Relaxed structures: In0.75Ga0.25As/In0.125Ga0.875As on In0.875Al0.125P(110)

Each layer is strained to the substrate's lattice, and an alloy is one quasirandom cell.

Bulk In0.75Ga0.25As, strained in its (110) plane (16 As, 4 Ga and 12 In atoms), relaxed in r2SCAN+rVV10:
32
Lattice="8.2477 0 0 0 11.664 0 0 0 8.6094" pbc="T T T"
As 2.066 10.032 0.964
As 2.073 4.323 1.079
As 6.176 4.353 1.076
In 0.018 5.889 1.055
In 4.108 5.889 1.056
As 6.185 10.124 1.08
In 0.027 11.646 1.057
In 4.1 11.656 1.06
As 0.007 1.433 3.232
As 4.109 1.341 3.344
In 2.084 2.961 3.289
In 6.158 2.962 3.293
As 0.003 7.212 3.335
As 4.121 7.181 3.329
In 6.168 8.746 3.288
In 2.079 8.755 3.275
In 0.024 0.006 5.399
As 2.06 4.525 5.381
As 6.186 4.553 5.398
Ga 0.016 5.888 5.395
Ga 4.107 5.878 5.396
As 6.093 10.277 5.383
Ga 4.102 11.653 5.403
As 2.154 10.185 5.479
As 4.124 1.373 7.423
As 0.092 7.297 7.418
As 4.035 7.266 7.429
As 8.246 1.466 7.53
In 2.086 2.969 7.476
In 6.16 2.976 7.482
Ga 2.082 8.727 7.468
In 6.171 8.747 7.479

A superlattice of the two layers (64 As, 36 Ga and 28 In atoms), relaxed in r2SCAN:
128
Lattice="8.2477 0 0 0 11.664 0 0 0 33.1846" pbc="T T T"
As 6.175 4.236 0.994
As 6.181 10.024 1.022
As 2.061 10.067 1.032
As 2.065 4.335 1.117
In 4.146 5.858 1.054
In 8.218 5.854 1.089
In 4.143 11.631 1.109
In 8.223 11.622 1.077
As 0.001 1.404 3.251
In 2.083 2.936 3.308
In 6.155 2.935 3.286
As 4.125 7.127 3.345
In 2.081 8.71 3.295
In 6.162 8.705 3.282
As 4.112 1.311 3.386
As 8.241 7.171 3.37
As 2.059 4.485 5.412
As 6.184 4.513 5.403
Ga 4.107 5.841 5.422
Ga 0.014 5.852 5.429
As 6.091 10.236 5.383
In 0.024 11.631 5.412
Ga 4.102 11.617 5.439
As 2.155 10.139 5.502
As 4.124 1.333 7.463
As 8.244 1.425 7.543
In 2.085 2.929 7.505
In 6.159 2.939 7.494
As 4.035 7.226 7.457
As 0.089 7.254 7.456
Ga 2.08 8.685 7.494
In 6.17 8.711 7.49
As 2.067 9.991 9.599
As 2.076 4.284 9.716
As 6.175 4.307 9.706
In 0.016 5.846 9.707
In 4.111 5.852 9.699
As 6.185 10.081 9.707
In 0.026 11.602 9.676
In 4.101 11.614 9.709
As 0.01 1.379 11.852
In 2.084 2.914 11.922
In 6.161 2.911 11.923
In 2.079 8.722 11.912
In 6.172 8.713 11.923
As 4.109 1.291 12.002
As 0.004 7.174 11.989
As 4.123 7.152 11.971
As 2.068 4.488 14.003
As 6.183 4.509 14.019
Ga 4.111 5.841 14.035
As 6.098 10.22 14.038
In 0.029 11.628 14.027
Ga 0.018 5.854 14.057
As 2.161 10.127 14.132
Ga 4.109 11.613 14.075
As 4.126 1.314 16.125
As 0.002 1.497 16.106
In 2.113 2.975 16.126
In 6.138 2.98 16.139
As 0.096 7.227 16.122
As 4.045 7.156 16.125
Ga 2.112 8.667 16.132
In 6.16 8.687 16.141
Ga 0.019 5.872 18.201
Ga 4.109 5.866 18.233
As 2.16 10.112 18.155
In 0.03 11.646 18.206
Ga 4.107 11.643 18.197
As 2.069 4.467 18.274
As 6.182 4.499 18.28
As 6.097 10.212 18.267
As 4.115 1.51 20.169
Ga 2.072 2.97 20.215
Ga 6.175 2.967 20.221
As 4.131 7.354 20.2
As 8.243 7.369 20.17
Ga 2.077 8.757 20.205
Ga 6.174 8.756 20.218
As 0.007 1.587 20.27
As 2.069 4.533 22.1
Ga 4.144 0.004 22.153
Ga 8.228 0.018 22.169
As 6.169 4.444 22.198
Ga 4.136 5.881 22.163
Ga 8.229 5.89 22.155
As 6.189 10.231 22.183
As 2.059 10.266 22.176
As 8.149 1.509 24.102
As 4.218 1.423 24.171
In 2.079 2.952 24.167
Ga 6.167 2.964 24.176
As 4.123 7.319 24.16
As 8.245 7.342 24.166
Ga 6.168 8.749 24.167
Ga 2.077 8.755 24.152
As 6.182 4.431 26.179
Ga 4.134 5.883 26.184
Ga 8.233 5.886 26.178
As 2.155 10.174 26.171
As 6.094 10.15 26.191
Ga 4.141 11.662 26.186
In 8.234 11.658 26.21
As 2.061 4.509 26.26
As 4.122 1.518 28.159
Ga 2.079 2.992 28.197
Ga 6.171 2.978 28.191
As 4.135 7.331 28.181
As 8.235 7.362 28.157
Ga 6.168 8.743 28.185
Ga 2.079 8.752 28.183
As 0.004 1.608 28.267
Ga 4.137 0.003 30.126
Ga 8.231 0.013 30.145
As 2.067 4.529 30.11
Ga 8.234 5.887 30.134
As 6.187 10.249 30.13
As 6.178 4.45 30.179
Ga 4.136 5.882 30.158
As 2.058 10.27 30.152
As 4.217 1.442 32.112
As 8.146 1.444 32.117
In 2.056 2.905 32.145
Ga 6.182 2.913 32.119
As 4.123 7.394 32.098
As 8.244 7.374 32.105
Ga 2.056 8.771 32.126
Ga 6.187 8.765 32.108
